Relaxed structures: Fd-3m YPt2(100) on Pnnm Pd2B(101)

1 cell of YPt2(100) on 1 of Pd2B(101), with [01-1] along [010]; the film is strained by +4.7% and −4.9% in the plane and +0.5% along its normal. The learned potential PET-MAD placed the film on the substrate, for up to three pairs of terminations. DFT then relaxed up to 6 Å on each side of the interface, with the rest of the substrate held and the rest of the film rigid, and the same atoms of each slab alone.

The interface (10 B, 20 Pd, 14 Pt and 7 Y atoms), relaxed in r2SCAN+rVV10:
51
Lattice="5.1326 0 0 0 5.652 0 0 0 38.4" pbc="T T F"
Pd 1.817 0.338 6.747
Pd 0.751 3.163 6.746
B 5.129 1.282 7.111
B 2.567 4.111 7.112
Pd 3.392 2.33 7.791
Pd 4.311 5.154 7.792
Pd 0.751 1.424 9.147
Pd 1.819 4.251 9.148
B 2.558 2.389 9.747
B 0.007 5.212 9.746
Pd 3.364 0.571 10.419
Pd 4.34 3.394 10.419
Pd 1.768 2.492 11.703
Pd 0.798 5.318 11.703
B 2.566 0.656 12.363
B 0 3.482 12.363
Pd 4.334 1.645 13.023
Pd 3.365 4.471 13.023
Pd 1.768 0.757 14.307
Pd 0.773 3.597 14.312
B 2.59 4.529 14.948
B 5.117 1.778 14.973
Pd 4.291 5.615 15.619
Pd 3.388 2.767 15.747
Pd 0.905 1.824 16.875
Pd 1.664 4.675 16.853
B 5.093 0.078 17.549
B 2.366 3.006 17.958
Pd 4.271 3.95 18.205
Pd 3.55 1.219 18.311
Pt 1.171 2.407 19.616
Y 1.735 5.227 19.717
Pt 4.336 5.452 20.583
Y 3.624 2.577 21.104
Pt 0.963 1.117 22.233
Pt 0.926 3.978 22.238
Y 3.432 5.392 23.198
Pt 2.443 2.56 23.974
Pt 5.021 2.526 24.336
Y 0.904 5.368 25.172
Pt 3.475 1.13 26.076
Pt 3.468 3.955 26.07
Y 0.92 2.536 26.952
Pt 4.997 5.336 27.788
Pt 2.446 5.417 28.174
Y 3.471 2.563 29.035
Pt 0.818 1.13 29.807
Pt 0.926 3.942 29.796
Y 3.448 5.403 31.057
Pt 2.203 2.459 31.651
Pt 4.688 2.622 31.654

The slab of Pnnm Pd2B(101) alone (10 B and 20 Pd atoms), relaxed in r2SCAN+rVV10:
30
Lattice="5.1326 0 0 0 5.652 0 0 0 25.6" pbc="T T F"
Pd 1.817 0.338 7.187
Pd 0.751 3.163 7.186
B 5.129 1.282 7.552
B 2.567 4.111 7.552
Pd 3.392 2.33 8.231
Pd 4.311 5.154 8.232
Pd 0.751 1.424 9.588
Pd 1.819 4.251 9.588
B 2.558 2.389 10.188
B 0.007 5.212 10.186
Pd 3.364 0.571 10.859
Pd 4.34 3.394 10.86
Pd 1.768 2.492 12.143
Pd 0.798 5.318 12.143
B 2.566 0.656 12.803
B 0 3.482 12.803
Pd 4.334 1.645 13.464
Pd 3.365 4.471 13.464
Pd 1.762 0.748 14.745
Pd 0.805 3.574 14.745
B 0.001 1.769 15.42
B 2.566 4.594 15.42
Pd 3.322 2.735 16.04
Pd 4.378 5.561 16.041
Pd 0.83 1.84 17.383
Pd 1.742 4.667 17.384
B 0 0.058 18.07
B 2.57 2.885 18.072
Pd 3.327 0.993 18.428
Pd 4.378 3.817 18.426

The strained slab of Fd-3m YPt2(100) alone (14 Pt and 7 Y atoms), relaxed in r2SCAN+rVV10:
21
Lattice="5.1326 0 0 0 5.652 0 0 0 25.6" pbc="T T F"
Y 0.203 5.394 6.763
Pt 0.795 2.567 7.029
Pt 2.751 5.393 7.786
Y 3.426 2.568 8.29
Pt 0.899 1.101 9.429
Pt 0.894 4.037 9.428
Y 3.535 5.393 10.385
Pt 4.54 2.566 11.137
Pt 1.963 2.571 11.489
Y 0.926 5.398 12.339
Pt 3.497 1.16 13.244
Pt 3.49 3.985 13.238
Y 0.942 2.566 14.12
Pt 5.019 5.366 14.955
Pt 2.469 5.447 15.342
Y 3.494 2.593 16.203
Pt 0.841 1.16 16.975
Pt 0.949 3.972 16.963
Y 3.471 5.433 18.225
Pt 2.225 2.489 18.819
Pt 4.711 2.652 18.822

The interface (10 B, 20 Pd, 14 Pt and 7 Y atoms), relaxed in r2SCAN+rVV10:
51
Lattice="5.1326 0 0 0 5.652 0 0 0 38.4" pbc="T T F"
Pd 1.817 0.338 6.591
Pd 0.751 3.163 6.59
B 5.129 1.282 6.955
B 2.567 4.111 6.955
Pd 3.392 2.33 7.635
Pd 4.311 5.154 7.636
Pd 0.751 1.424 8.991
Pd 1.819 4.251 8.992
B 2.558 2.389 9.591
B 0.007 5.212 9.59
Pd 3.364 0.571 10.262
Pd 4.34 3.394 10.263
Pd 1.768 2.492 11.546
Pd 0.798 5.318 11.546
B 2.566 0.656 12.207
B 0 3.482 12.207
Pd 4.334 1.645 12.867
Pd 3.365 4.471 12.867
Pd 0.82 3.563 14.14
Pd 1.788 0.778 14.168
B 5.128 1.729 14.819
B 2.564 4.614 14.815
Pd 3.36 2.765 15.402
Pd 4.373 5.534 15.455
Pd 1.637 4.603 16.729
Pd 0.702 1.852 16.811
B 2.512 2.862 17.342
B 5.087 0.046 17.61
Pd 3.162 0.989 17.712
Pd 4.243 3.765 17.975
Pt 0.974 5.588 19.391
Pt 3.513 5.448 19.991
Y 2.305 2.698 20.182
Pt 5.122 1.21 21.625
Pt 0.033 4.095 21.581
Y 2.468 5.491 22.456
Pt 1.495 2.662 23.295
Pt 4.059 2.689 23.592
Y 5.088 5.507 24.438
Pt 2.584 1.269 25.367
Pt 2.577 4.095 25.361
Y 0.015 2.684 26.266
Pt 1.092 5.515 27.131
Pt 3.666 5.504 27.438
Y 2.555 2.741 28.194
Pt 0.048 1.377 29.13
Pt 0.057 4.079 29.218
Y 2.682 5.57 30.372
Pt 2.872 2.758 30.874
Pt 0.159 5.486 31.64
Y 0.302 2.62 31.844

The strained slab of Fd-3m YPt2(100) alone (14 Pt and 7 Y atoms), relaxed in r2SCAN+rVV10:
21
Lattice="5.1326 0 0 0 5.652 0 0 0 25.6" pbc="T T F"
Pt 3.829 5.538 6.738
Pt 1.325 5.534 6.776
Y 2.593 2.711 7.401
Pt 5.102 1.289 8.589
Pt 5.099 4.133 8.59
Y 2.572 5.538 9.382
Pt 1.565 2.711 10.208
Pt 4.132 2.711 10.644
Y 5.13 5.54 11.447
Pt 2.585 1.3 12.358
Pt 2.578 4.126 12.352
Y 0.015 2.715 13.257
Pt 1.092 5.546 14.122
Pt 3.666 5.535 14.43
Y 2.555 2.772 15.185
Pt 0.048 1.408 16.121
Pt 0.057 4.11 16.209
Y 2.682 5.601 17.363
Pt 2.872 2.789 17.865
Pt 0.16 5.516 18.631
Y 0.302 2.65 18.835

The interface (10 B, 20 Pd, 14 Pt and 7 Y atoms), relaxed in r2SCAN+rVV10:
51
Lattice="5.1326 0 0 0 5.652 0 0 0 38.4" pbc="T T F"
Pd 1.817 0.338 6.534
Pd 0.751 3.163 6.533
B 5.129 1.282 6.898
B 2.567 4.111 6.899
Pd 3.392 2.33 7.578
Pd 4.311 5.154 7.579
Pd 0.751 1.424 8.934
Pd 1.819 4.251 8.935
B 2.558 2.389 9.534
B 0.007 5.212 9.533
Pd 3.364 0.571 10.206
Pd 4.34 3.394 10.206
Pd 1.768 2.492 11.489
Pd 0.798 5.318 11.489
B 2.566 0.656 12.15
B 0 3.482 12.15
Pd 4.334 1.645 12.81
Pd 3.365 4.471 12.81
Pd 1.825 0.766 14.133
Pd 0.863 3.52 14.064
B 0.031 1.721 14.751
B 2.572 4.574 14.77
Pd 4.411 5.498 15.321
Pd 3.43 2.768 15.419
Pd 1.62 4.5 16.67
Pd 0.72 1.806 16.775
B 5.062 5.607 17.323
B 2.649 2.788 17.354
Pd 3.161 0.794 17.634
Pd 4.379 3.888 18.183
Pt 2.014 2.812 19.291
Y 4.727 1.258 19.802
Pt 0.494 4.325 20.748
Pt 3.031 4.503 21.099
Y 2.085 1.627 21.995
Pt 4.646 0.308 22.721
Pt 4.603 3.18 22.935
Y 2.002 4.503 23.774
Pt 0.759 1.605 24.737
Pt 3.326 1.613 24.737
Y 4.609 4.437 25.752
Pt 2.047 0.198 26.657
Pt 2.04 3.024 26.651
Y 4.612 1.61 27.493
Pt 3.558 4.425 28.416
Pt 0.98 4.451 28.727
Y 2.006 1.623 29.43
Pt 4.65 0.276 30.447
Pt 4.665 2.963 30.459
Y 2.103 4.45 31.386
Pt 2.796 1.626 31.934

The strained slab of Fd-3m YPt2(100) alone (14 Pt and 7 Y atoms), relaxed in r2SCAN+rVV10:
21
Lattice="5.1326 0 0 0 5.652 0 0 0 25.6" pbc="T T F"
Pt 1.981 2.55 6.614
Y 4.548 1.359 6.97
Pt 0.733 4.539 7.945
Pt 3.236 4.52 7.948
Y 1.983 1.406 9.05
Pt 4.557 2.929 9.71
Pt 4.547 0.074 9.968
Y 1.986 4.271 10.798
Pt 0.704 1.646 11.774
Pt 3.271 1.653 11.775
Y 4.553 4.478 12.79
Pt 1.992 0.239 13.694
Pt 1.984 3.065 13.688
Y 4.556 1.651 14.53
Pt 3.502 4.466 15.454
Pt 0.925 4.492 15.764
Y 1.951 1.664 16.468
Pt 4.594 0.317 17.485
Pt 4.61 3.004 17.497
Y 2.047 4.491 18.424
Pt 2.74 1.667 18.972
